Relaxed structures from a DFT study of cyclo[C(CH2CH3)CH2CH2CHCH] adsorbed on Ru(10-15)

They can include metastable forms and reference structures, such as a clean host or a free molecule. Learned potentials proposed many of the starting structures, and made any amorphous part.

A slab (C7H11Ru80), relaxed in rev-vdW-DF2 with the first 40 atoms held:
98
Lattice="12.5651 0 0 -1.1695 10.7792 0 0 0 25" pbc="T T F"
Ru 6.883 0.747 6
Ru 6.591 3.442 6
Ru 6.299 6.136 6
Ru 6.006 8.831 6
Ru 0.308 0.034 6.134
Ru 0.016 2.728 6.134
Ru -0.276 5.423 6.134
Ru -0.569 8.118 6.134
Ru 4.544 1.856 6.803
Ru 4.252 4.551 6.803
Ru 3.96 7.246 6.803
Ru 3.667 9.941 6.803
Ru 10.535 1.143 6.937
Ru 10.242 3.838 6.937
Ru 9.95 6.533 6.937
Ru 9.657 9.227 6.937
Ru 2.498 0.271 7.607
Ru 2.205 2.966 7.607
Ru 1.913 5.661 7.607
Ru 1.621 8.355 7.607
Ru 8.196 2.252 7.741
Ru 7.903 4.947 7.741
Ru 7.611 7.642 7.741
Ru 7.318 10.337 7.741
Ru 0.159 1.381 8.411
Ru -0.134 4.075 8.411
Ru -0.426 6.77 8.411
Ru -0.718 9.465 8.411
Ru 6.149 0.667 8.544
Ru 5.857 3.362 8.544
Ru 5.564 6.057 8.544
Ru 5.272 8.752 8.544
Ru 10.385 2.49 9.214
Ru 10.092 5.185 9.214
Ru 9.8 7.88 9.214
Ru 9.508 10.574 9.214
Ru 3.81 1.777 9.348
Ru 3.518 4.471 9.348
Ru 3.225 7.166 9.348
Ru 2.933 9.861 9.348
Ru 8.347 0.906 10.005
Ru 8.056 3.603 10.007
Ru 7.765 6.295 10.01
Ru 7.472 8.99 10.007
Ru 1.764 0.188 10.113
Ru 1.472 2.888 10.111
Ru 1.184 5.577 10.119
Ru 0.89 8.28 10.119
Ru 6.003 2.016 10.792
Ru 5.71 4.71 10.793
Ru 5.417 7.406 10.793
Ru 5.126 10.101 10.795
Ru 11.972 1.298 10.946
Ru 11.68 3.994 10.949
Ru 11.388 6.688 10.938
Ru 11.099 9.386 10.952
Ru 3.93 0.422 11.641
Ru 3.638 3.124 11.643
Ru 3.34 5.817 11.645
Ru 3.048 8.51 11.648
Ru 9.646 2.411 11.714
Ru 9.337 5.1 11.74
Ru 9.041 7.802 11.738
Ru 8.769 10.492 11.716
Ru 1.596 1.533 12.313
Ru 1.296 4.23 12.33
Ru 0.994 6.922 12.326
Ru 0.715 9.626 12.331
Ru 7.546 0.82 12.467
Ru 7.254 3.52 12.469
Ru 6.965 6.211 12.47
Ru 6.671 8.903 12.469
Ru 11.939 2.663 13.144
Ru 11.591 5.357 13.088
Ru 11.289 8.029 13.093
Ru 5.326 1.942 13.225
Ru 5.031 4.636 13.23
Ru 4.739 7.331 13.231
Ru 4.45 10.026 13.231
Ru 11.067 10.736 13.164
H 9.205 2.049 14.622
H 8.352 10.48 14.837
H 10.494 7.954 14.987
C 12.301 1.36 15.126
C 11.309 2.424 15.149
C 11.674 0.041 15.223
H 0.774 1.518 15.425
C 9.937 1.801 15.411
C 10.181 0.275 15.509
H 11.563 3.359 15.665
H -0.295 9.705 15.784
C 10.568 8.384 16.026
C 11.206 9.767 16.064
H 9.521 2.201 16.35
H 9.523 8.397 16.37
H 8.798 10.699 16.535
H 11.132 7.657 16.626
H 11.182 10.117 17.119

A slab (C7H11Ru80), relaxed in rev-vdW-DF2 with the first 40 atoms held:
98
Lattice="12.5651 0 0 -1.1695 10.7792 0 0 0 25" pbc="T T F"
Ru 6.883 0.747 6
Ru 6.591 3.442 6
Ru 6.299 6.136 6
Ru 6.006 8.831 6
Ru 0.308 0.034 6.134
Ru 0.016 2.728 6.134
Ru -0.276 5.423 6.134
Ru -0.569 8.118 6.134
Ru 4.544 1.856 6.803
Ru 4.252 4.551 6.803
Ru 3.96 7.246 6.803
Ru 3.667 9.941 6.803
Ru 10.535 1.143 6.937
Ru 10.242 3.838 6.937
Ru 9.95 6.533 6.937
Ru 9.657 9.227 6.937
Ru 2.498 0.271 7.607
Ru 2.205 2.966 7.607
Ru 1.913 5.661 7.607
Ru 1.621 8.355 7.607
Ru 8.196 2.252 7.741
Ru 7.903 4.947 7.741
Ru 7.611 7.642 7.741
Ru 7.318 10.337 7.741
Ru 0.159 1.381 8.411
Ru -0.134 4.075 8.411
Ru -0.426 6.77 8.411
Ru -0.718 9.465 8.411
Ru 6.149 0.667 8.544
Ru 5.857 3.362 8.544
Ru 5.564 6.057 8.544
Ru 5.272 8.752 8.544
Ru 10.385 2.49 9.214
Ru 10.092 5.185 9.214
Ru 9.8 7.88 9.214
Ru 9.508 10.574 9.214
Ru 3.81 1.777 9.348
Ru 3.518 4.471 9.348
Ru 3.225 7.166 9.348
Ru 2.933 9.861 9.348
Ru 8.348 0.907 10.009
Ru 8.056 3.599 10.007
Ru 7.762 6.295 10.005
Ru 7.473 8.991 10.007
Ru 1.766 0.187 10.118
Ru 1.474 2.888 10.122
Ru 1.18 5.578 10.111
Ru 0.887 8.279 10.115
Ru 6.002 2.016 10.793
Ru 5.711 4.711 10.794
Ru 5.42 7.404 10.792
Ru 5.123 10.098 10.793
Ru 11.973 1.304 10.94
Ru 11.387 6.687 10.945
Ru 11.677 3.994 10.951
Ru 11.105 9.381 10.955
Ru 3.926 0.426 11.646
Ru 3.63 3.121 11.647
Ru 3.347 5.811 11.641
Ru 3.052 8.515 11.642
Ru 9.629 2.408 11.738
Ru 9.352 5.104 11.716
Ru 9.061 7.803 11.712
Ru 8.746 10.487 11.735
Ru 1.58 1.536 12.326
Ru 1.295 4.23 12.33
Ru 1.014 6.927 12.312
Ru 0.72 9.613 12.33
Ru 7.55 0.818 12.471
Ru 7.254 3.512 12.469
Ru 6.962 6.209 12.468
Ru 6.671 8.908 12.469
Ru 11.886 2.655 13.088
Ru 11.637 5.353 13.145
Ru 10.983 10.743 13.109
Ru 5.32 1.942 13.23
Ru 5.034 4.636 13.23
Ru 4.74 7.333 13.225
Ru 11.38 8.057 13.16
Ru 4.448 10.025 13.231
H 8.796 5.429 14.674
H 8.73 7.801 14.729
H 0.074 0.181 15.008
C 10.947 5.472 15.148
C 11.733 6.693 15.139
C 10.889 7.883 15.223
H 9.745 10.317 15.3
C 9.49 5.844 15.426
H 0.22 6.723 15.433
C 9.447 7.395 15.462
H 11.361 4.59 15.653
C 10.767 10.401 15.707
H -0.091 9.11 16.02
C 11.375 9.044 16.072
H 9.185 5.418 16.397
H 9.114 7.753 16.453
H 11.891 0.316 16.561
H 11.122 8.815 17.127

A slab (C7H11Ru80), relaxed in rev-vdW-DF2 with the first 40 atoms held:
98
Lattice="12.5651 0 0 -1.1695 10.7792 0 0 0 25" pbc="T T F"
Ru 6.883 0.747 6
Ru 6.591 3.442 6
Ru 6.299 6.136 6
Ru 6.006 8.831 6
Ru 0.308 0.034 6.134
Ru 0.016 2.728 6.134
Ru -0.276 5.423 6.134
Ru -0.569 8.118 6.134
Ru 4.544 1.856 6.803
Ru 4.252 4.551 6.803
Ru 3.96 7.246 6.803
Ru 3.667 9.941 6.803
Ru 10.535 1.143 6.937
Ru 10.242 3.838 6.937
Ru 9.95 6.533 6.937
Ru 9.657 9.227 6.937
Ru 2.498 0.271 7.607
Ru 2.205 2.966 7.607
Ru 1.913 5.661 7.607
Ru 1.621 8.355 7.607
Ru 8.196 2.252 7.741
Ru 7.903 4.947 7.741
Ru 7.611 7.642 7.741
Ru 7.318 10.337 7.741
Ru 0.159 1.381 8.411
Ru -0.134 4.075 8.411
Ru -0.426 6.77 8.411
Ru -0.718 9.465 8.411
Ru 6.149 0.667 8.544
Ru 5.857 3.362 8.544
Ru 5.564 6.057 8.544
Ru 5.272 8.752 8.544
Ru 10.385 2.49 9.214
Ru 10.092 5.185 9.214
Ru 9.8 7.88 9.214
Ru 9.508 10.574 9.214
Ru 3.81 1.777 9.348
Ru 3.518 4.471 9.348
Ru 3.225 7.166 9.348
Ru 2.933 9.861 9.348
Ru 8.352 0.907 10.01
Ru 8.054 3.597 10.002
Ru 7.76 6.294 10.002
Ru 7.468 8.994 10.005
Ru 1.77 0.19 10.113
Ru 1.479 2.89 10.116
Ru 1.177 5.582 10.12
Ru 0.889 8.276 10.12
Ru 6.005 2.016 10.795
Ru 5.71 4.711 10.792
Ru 5.416 7.404 10.793
Ru 5.129 10.101 10.792
Ru 11.966 1.304 10.938
Ru 11.397 6.685 10.943
Ru 11.097 9.379 10.935
Ru 11.676 3.992 10.956
Ru 3.928 0.426 11.644
Ru 3.639 3.119 11.641
Ru 3.34 5.816 11.649
Ru 3.053 8.511 11.647
Ru 9.63 2.413 11.744
Ru 9.33 5.099 11.719
Ru 9.04 7.796 11.711
Ru 8.756 10.486 11.744
Ru 1.585 1.536 12.317
Ru 1.314 4.199 12.322
Ru 1.03 6.953 12.313
Ru 0.72 9.635 12.323
Ru 7.549 0.82 12.472
Ru 7.257 3.515 12.468
Ru 6.96 6.213 12.467
Ru 6.671 8.905 12.469
Ru 11.906 2.609 13.089
Ru 11.276 8.043 13.125
Ru 11.022 10.758 13.078
Ru 5.324 1.941 13.232
Ru 5.03 4.635 13.228
Ru 11.602 5.369 13.153
Ru 4.74 7.332 13.232
Ru 4.444 10.027 13.229
H 0.223 5.288 14.594
H 8.678 4.896 14.844
H 9.284 7.575 14.944
C 10.62 5.778 15.012
C 10.316 7.215 14.956
H 9.936 3.762 15.329
C 11.461 7.996 15.303
C 9.575 4.794 15.483
C -0.51 5.664 15.462
H 0.985 7.303 15.53
H 11.372 9.01 15.7
C -0.036 7.072 15.87
H -0.338 4.863 16.195
C 9.193 5.011 16.954
H -0.041 7.143 16.975
H 8.783 6.021 17.111
H 8.43 4.283 17.263
H 10.063 4.891 17.619

A slab (C7H11Ru80), relaxed in rev-vdW-DF2 with the first 40 atoms held:
98
Lattice="12.5651 0 0 -1.1695 10.7792 0 0 0 25" pbc="T T F"
Ru 6.883 0.747 6
Ru 6.591 3.442 6
Ru 6.299 6.136 6
Ru 6.006 8.831 6
Ru 0.308 0.034 6.134
Ru 0.016 2.728 6.134
Ru -0.276 5.423 6.134
Ru -0.569 8.118 6.134
Ru 4.544 1.856 6.803
Ru 4.252 4.551 6.803
Ru 3.96 7.246 6.803
Ru 3.667 9.941 6.803
Ru 10.535 1.143 6.937
Ru 10.242 3.838 6.937
Ru 9.95 6.533 6.937
Ru 9.657 9.227 6.937
Ru 2.498 0.271 7.607
Ru 2.205 2.966 7.607
Ru 1.913 5.661 7.607
Ru 1.621 8.355 7.607
Ru 8.196 2.252 7.741
Ru 7.903 4.947 7.741
Ru 7.611 7.642 7.741
Ru 7.318 10.337 7.741
Ru 0.159 1.381 8.411
Ru -0.134 4.075 8.411
Ru -0.426 6.77 8.411
Ru -0.718 9.465 8.411
Ru 6.149 0.667 8.544
Ru 5.857 3.362 8.544
Ru 5.564 6.057 8.544
Ru 5.272 8.752 8.544
Ru 10.385 2.49 9.214
Ru 10.092 5.185 9.214
Ru 9.8 7.88 9.214
Ru 9.508 10.574 9.214
Ru 3.81 1.777 9.348
Ru 3.518 4.471 9.348
Ru 3.225 7.166 9.348
Ru 2.933 9.861 9.348
Ru 8.347 0.906 10.007
Ru 8.055 3.599 10.004
Ru 7.759 6.295 10.003
Ru 7.469 8.995 10.01
Ru 1.768 0.189 10.12
Ru 1.478 2.887 10.118
Ru 1.184 5.579 10.119
Ru 0.89 8.277 10.117
Ru 6.004 2.016 10.793
Ru 5.712 4.709 10.794
Ru 5.42 7.406 10.794
Ru 5.128 10.099 10.794
Ru 11.968 1.299 10.944
Ru 11.685 3.991 10.931
Ru 11.088 9.38 10.942
Ru 11.389 6.7 10.951
Ru 3.923 0.426 11.646
Ru 3.636 3.118 11.648
Ru 3.349 5.814 11.641
Ru 3.054 8.514 11.65
Ru 9.623 2.412 11.73
Ru 9.33 5.095 11.718
Ru 9.034 7.795 11.71
Ru 8.751 10.499 11.735
Ru 1.573 1.52 12.325
Ru 1.304 4.225 12.316
Ru 1.036 6.927 12.312
Ru 0.711 9.633 12.323
Ru 7.548 0.821 12.472
Ru 7.259 3.515 12.47
Ru 6.964 6.208 12.473
Ru 6.673 8.906 12.474
Ru 11.873 2.647 13.097
Ru 11.643 5.339 13.115
Ru 11.018 10.745 13.09
Ru 5.321 1.94 13.23
Ru 5.033 4.635 13.23
Ru 4.74 7.331 13.229
Ru 11.286 8.021 13.17
Ru 4.443 10.03 13.231
H 9.841 7.918 14.32
H 8.997 5.864 14.992
H 11.925 3.196 15.141
C -0.291 6.014 15.141
C -0.652 7.44 15.145
C 11.094 5.202 15.201
H 10.133 3.288 15.347
C 10.425 7.534 15.307
H 0.718 5.671 15.382
C 11.083 3.761 15.649
C 9.913 6.102 15.558
H 0.016 8.176 15.6
H 10.085 8.3 16.017
H 9.677 5.99 16.634
C 11.319 3.563 17.154
H 11.308 2.494 17.41
H -0.277 3.983 17.459
H 10.53 4.059 17.739

A slab (C7H11Ru80), relaxed in rev-vdW-DF2 with the first 40 atoms held:
98
Lattice="12.5651 0 0 -1.1695 10.7792 0 0 0 25" pbc="T T F"
Ru 6.883 0.747 6
Ru 6.591 3.442 6
Ru 6.299 6.136 6
Ru 6.006 8.831 6
Ru 0.308 0.034 6.134
Ru 0.016 2.728 6.134
Ru -0.276 5.423 6.134
Ru -0.569 8.118 6.134
Ru 4.544 1.856 6.803
Ru 4.252 4.551 6.803
Ru 3.96 7.246 6.803
Ru 3.667 9.941 6.803
Ru 10.535 1.143 6.937
Ru 10.242 3.838 6.937
Ru 9.95 6.533 6.937
Ru 9.657 9.227 6.937
Ru 2.498 0.271 7.607
Ru 2.205 2.966 7.607
Ru 1.913 5.661 7.607
Ru 1.621 8.355 7.607
Ru 8.196 2.252 7.741
Ru 7.903 4.947 7.741
Ru 7.611 7.642 7.741
Ru 7.318 10.337 7.741
Ru 0.159 1.381 8.411
Ru -0.134 4.075 8.411
Ru -0.426 6.77 8.411
Ru -0.718 9.465 8.411
Ru 6.149 0.667 8.544
Ru 5.857 3.362 8.544
Ru 5.564 6.057 8.544
Ru 5.272 8.752 8.544
Ru 10.385 2.49 9.214
Ru 10.092 5.185 9.214
Ru 9.8 7.88 9.214
Ru 9.508 10.574 9.214
Ru 3.81 1.777 9.348
Ru 3.518 4.471 9.348
Ru 3.225 7.166 9.348
Ru 2.933 9.861 9.348
Ru 8.352 0.906 10.01
Ru 8.053 3.595 10.003
Ru 7.759 6.295 10.002
Ru 7.468 8.995 10.006
Ru 1.771 0.189 10.116
Ru 1.479 2.887 10.116
Ru 1.181 5.581 10.123
Ru 0.887 8.276 10.118
Ru 6.005 2.016 10.794
Ru 5.711 4.708 10.793
Ru 5.417 7.404 10.793
Ru 5.129 10.1 10.793
Ru 11.969 1.291 10.944
Ru 11.68 4.001 10.934
Ru 11.396 6.691 10.941
Ru 11.092 9.384 10.951
Ru 3.931 0.428 11.641
Ru 3.639 3.12 11.646
Ru 3.345 5.815 11.647
Ru 3.049 8.511 11.649
Ru 9.629 2.415 11.74
Ru 9.326 5.095 11.709
Ru 9.034 7.793 11.72
Ru 8.754 10.486 11.745
Ru 1.583 1.526 12.316
Ru 1.308 4.218 12.323
Ru 1.035 6.927 12.311
Ru 0.726 9.648 12.322
Ru 7.549 0.82 12.472
Ru 7.257 3.513 12.47
Ru 6.963 6.211 12.467
Ru 6.674 8.902 12.47
Ru 11.888 2.629 13.084
Ru 11.589 5.348 13.116
Ru 11.027 10.766 13.091
Ru 5.324 1.941 13.232
Ru 5.033 4.636 13.231
Ru 4.739 7.331 13.231
Ru 11.297 8.02 13.152
Ru 4.443 10.027 13.229
H -0.272 8.415 14.672
C 10.426 7.153 14.948
H 1.748 3.933 15.002
H 9.69 5.032 15.04
C 10.557 5.695 14.98
H 9.456 7.626 15.121
H 11.838 3.16 15.248
C 11.911 5.334 15.299
H 1.082 6.697 15.499
C 11.698 7.75 15.47
C -0.26 3.986 15.856
C 0.047 6.572 15.854
C 1.246 3.765 15.972
H 11.55 8.515 16.245
H 1.473 2.736 16.285
H 1.691 4.454 16.705
H 11.837 3.858 16.855
H 0.089 6.492 16.959
